Relaxed point defects in ZrO2 (P21/c)

Each is one defect in a periodic cell, named by the atoms that it adds and removes. Nearby atoms may have rearranged, and its site needn't be the most stable one. Unless it was free, the lattice is the bulk crystal's, which may come from another functional.

One interstitial Mg atom (MgO48Zr24), relaxed in r2SCAN with the lattice free:
73
Lattice="-6.1193 -5.2504 5.3477 -6.0933 5.2171 5.3455 8.8661 0.027 -21.2022" pbc="T T T"
O 5.349 0.928 -17.725
Zr 7.107 -0.164 -17.481
Zr 4.132 2.405 -16.974
Zr 4.129 -2.817 -16.934
O 3.016 3.968 -15.775
O 3.025 -1.259 -15.73
O 4.855 1.747 -15.045
Zr 3.693 0.216 -14.312
O 2.056 -3.889 -13.301
O 2.097 1.331 -13.342
O 2.58 3.891 -13.195
O 2.555 -1.37 -13.067
O 4.462 0.857 -12.417
O -0.752 0.908 -12.348
Zr 0.959 -0.219 -12.091
O -0.195 3.511 -11.421
O -0.27 -1.712 -11.332
O 1.637 1.255 -10.685
O 1.469 -3.885 -10.617
O 2.062 -1.259 -10.418
O -1.223 1.791 -9.65
Zr 0.812 3.011 -9.73
Zr 0.45 -2.374 -9.412
Zr -2.474 0.181 -9.014
Zr 2.737 0.256 -9.031
O -0.737 -0.869 -8.69
O -0.709 4.249 -8.645
O 1.044 1.469 -8.016
O 1.626 -1.304 -7.791
Mg -0.82 2.431 -7.811
O -1.69 0.9 -7.071
Zr 0.055 -0.291 -6.758
Zr -2.892 -2.863 -6.37
Zr -3.082 2.351 -6.197
O -1.079 -1.814 -6.103
O -1.138 3.41 -6.14
O 0.677 1.266 -5.384
O -3.685 -1.202 -5.322
O 1.201 -1.267 -5.142
O -2.183 -3.479 -4.414
O -2.192 1.764 -4.405
Zr -0.43 2.829 -4.157
Zr -0.427 -2.387 -4.148
Zr -3.412 0.199 -3.692
O -1.63 -0.896 -3.423
O -4.98 1.358 -2.64
O -4.411 -1.32 -2.465
O -2.658 -4.357 -1.799
O -2.6 0.901 -1.782
Zr -0.891 -0.225 -1.54
Zr -6.012 -0.171 -1.445
Zr -3.824 -2.836 -1.04
Zr -3.785 2.389 -1.031
O -2.098 -1.738 -0.789
O -5.373 1.265 -0.015
O -4.969 -1.286 0.183
O -3.081 -3.517 0.85
O -3.037 1.724 0.857
Zr -4.271 0.215 1.6
O -2.565 -0.903 1.838
O -7.745 -0.88 1.885
O -5.88 -3.895 2.605
O -5.878 1.329 2.6
O -5.408 -1.357 2.836
O -5.374 3.879 2.819
Zr -6.981 -0.232 3.824
O -8.186 -1.732 4.571
O -6.329 -3.983 5.247
O -6.333 1.253 5.22
Zr -7.441 -2.4 6.478
Zr -7.433 2.81 6.451
Zr -10.386 0.206 6.951
O -8.657 -0.91 7.221
